Relaxed surfaces of La2Ir2O7 (Fd-3m)

Miller indices refer to the conventional cell with roughly a = 10.5 Å. A slab's termination, or an adsorbate's site, needn't be the most stable one. Unless it was free, the lattice is the bulk crystal's, which may come from another functional.

A (111) slab (16 Ir, 16 La and 56 O atoms), relaxed in r2SCAN with the first 36 atoms held:
88
Lattice="7.4403 0 0 0 12.8395 0 0 0 26.2274" pbc="T T F"
La 0 0.02 11.319
Ir 3.72 0.02 11.319
La 1.86 3.23 11.319
La 5.58 3.23 11.319
Ir 0 6.44 11.319
La 3.72 6.44 11.319
La 1.86 9.65 11.319
La 5.58 9.65 11.319
O 3.72 4.295 12.07
O 0 10.715 12.07
O 2.199 0.886 12.36
O 5.241 0.886 12.36
O 0 4.7 12.356
O 1.521 7.306 12.36
O 5.919 7.306 12.36
O 3.72 11.12 12.356
O 0 0.423 13.868
O 1.521 3.036 13.876
O 5.919 3.036 13.876
O 3.72 6.843 13.868
O 2.199 9.456 13.876
O 5.241 9.456 13.876
Ir 1.86 1.097 14.343
Ir 5.58 1.097 14.343
Ir 0 4.307 14.343
La 3.72 4.307 14.343
Ir 1.86 7.517 14.343
Ir 5.58 7.517 14.343
La 0 10.726 14.343
Ir 3.72 10.726 14.343
O 3.72 1.77 14.818
O 1.521 5.577 14.81
O 5.919 5.577 14.81
O 0 8.19 14.818
O 2.199 11.997 14.81
O 5.241 11.997 14.81
O 2.247 0.868 7.941
O 5.193 0.868 7.941
O 0 4.735 7.948
O 1.473 7.288 7.941
O 5.967 7.288 7.941
O 3.72 11.155 7.948
La 0 2.162 8.137
La 3.72 8.582 8.137
Ir 3.72 2.078 8.419
Ir 1.792 5.408 8.42
Ir 5.648 5.408 8.42
Ir 0 8.498 8.419
Ir 1.928 11.828 8.42
Ir 5.512 11.828 8.42
O 2.148 3.392 8.796
O 5.292 3.392 8.796
O 3.72 6.111 8.788
O 1.572 9.812 8.796
O 5.868 9.812 8.796
O 0 12.531 8.788
O 3.72 1.796 10.362
O 0 2.164 10.367
O 1.552 5.557 10.361
O 5.889 5.557 10.361
O 0 8.215 10.362
O 3.72 8.584 10.367
O 2.168 11.977 10.361
O 5.272 11.977 10.361
O 1.544 1.325 16.276
O 5.897 1.325 16.276
O 0 3.894 16.266
O 2.177 7.745 16.276
O 5.264 7.745 16.276
O 3.72 10.313 16.266
O 3.72 4.324 16.632
O 0 10.744 16.632
Ir 0 2.164 17.298
Ir 3.72 8.584 17.298
La 1.817 5.373 17.435
La 5.624 5.373 17.435
La 1.904 11.792 17.435
La 5.537 11.792 17.435
La 3.72 2.152 17.47
La 0 8.571 17.47
O 3.72 0.025 18.229
O 0 0.478 18.2
O 1.505 3.067 18.216
O 5.935 3.067 18.216
O 0 6.445 18.229
O 3.72 6.898 18.2
O 2.215 9.487 18.216
O 5.225 9.487 18.216

A (110) slab (16 Ir, 16 La and 56 O atoms, net moment 0.6 μB), relaxed in r2SCAN with the first 30 atoms held:
88
Lattice="7.4403 0 0 0 10.4916 0 0 0 28.9434" pbc="T T F"
O 2.199 6.553 13.02
O 5.241 6.553 13.02
O 1.521 9.184 13.02
O 5.919 9.184 13.02
Ir 0 0 13.371
La 3.72 0 13.371
La 0 5.246 13.371
Ir 3.72 5.246 13.371
O 1.521 1.307 13.722
O 5.919 1.307 13.722
O 2.199 3.938 13.722
O 5.241 3.938 13.722
O 3.72 1.799 15.221
Ir 1.86 2.623 15.221
Ir 5.58 2.623 15.221
O 0 3.447 15.221
O 3.72 6.069 15.221
O 0 6.565 15.221
La 1.86 7.869 15.221
La 5.58 7.869 15.221
O 3.72 9.172 15.221
O 0 9.668 15.221
O 1.521 1.307 16.72
O 5.919 1.307 16.72
O 2.199 3.938 16.72
O 5.241 3.938 16.72
Ir 0 0 17.072
La 3.72 0 17.072
La 0 5.246 17.072
Ir 3.72 5.246 17.072
O 0 6.494 7.598
O 3.72 9.243 7.598
La 1.86 7.869 7.709
La 5.58 7.869 7.709
O 3.72 6.444 7.869
O 0 9.293 7.869
O 3.72 2.166 8.496
Ir 1.86 2.623 8.536
Ir 5.58 2.623 8.536
O 0 3.08 8.496
O 1.463 0.838 8.874
O 5.978 0.838 8.874
O 2.257 4.408 8.874
O 5.183 4.408 8.874
La 0 5.403 9.545
La 3.72 10.334 9.545
Ir 3.72 5.464 9.585
Ir 0 10.273 9.585
O 2.165 6.617 10.054
O 5.275 6.617 10.054
O 1.555 9.12 10.054
O 5.885 9.12 10.054
O 0 0.813 11.427
O 3.72 4.433 11.427
O 3.72 1.293 11.458
O 0 3.953 11.458
O 0 7.062 11.561
Ir 1.86 7.869 11.554
Ir 5.58 7.869 11.554
O 3.72 8.675 11.561
La 1.86 2.623 11.679
La 5.58 2.623 11.679
O 2.214 6.554 17.394
O 5.227 6.554 17.394
O 1.506 9.184 17.394
O 5.934 9.184 17.394
O 0 0.869 18.845
O 3.72 4.377 18.845
O 0 7.023 18.901
Ir 1.86 7.869 18.885
Ir 5.58 7.869 18.885
O 3.72 8.715 18.901
O 3.72 1.176 19.108
O 0 4.07 19.108
La 1.86 2.623 19.255
La 5.58 2.623 19.255
O 2.279 6.613 20.33
O 5.161 6.613 20.33
O 1.441 9.124 20.33
O 5.999 9.124 20.33
Ir 3.72 5.32 20.534
Ir 0 10.417 20.534
La 0 5.511 20.818
La 3.72 10.226 20.818
O 1.584 1.049 21.016
O 5.856 1.049 21.016
O 2.136 4.197 21.016
O 5.304 4.197 21.016
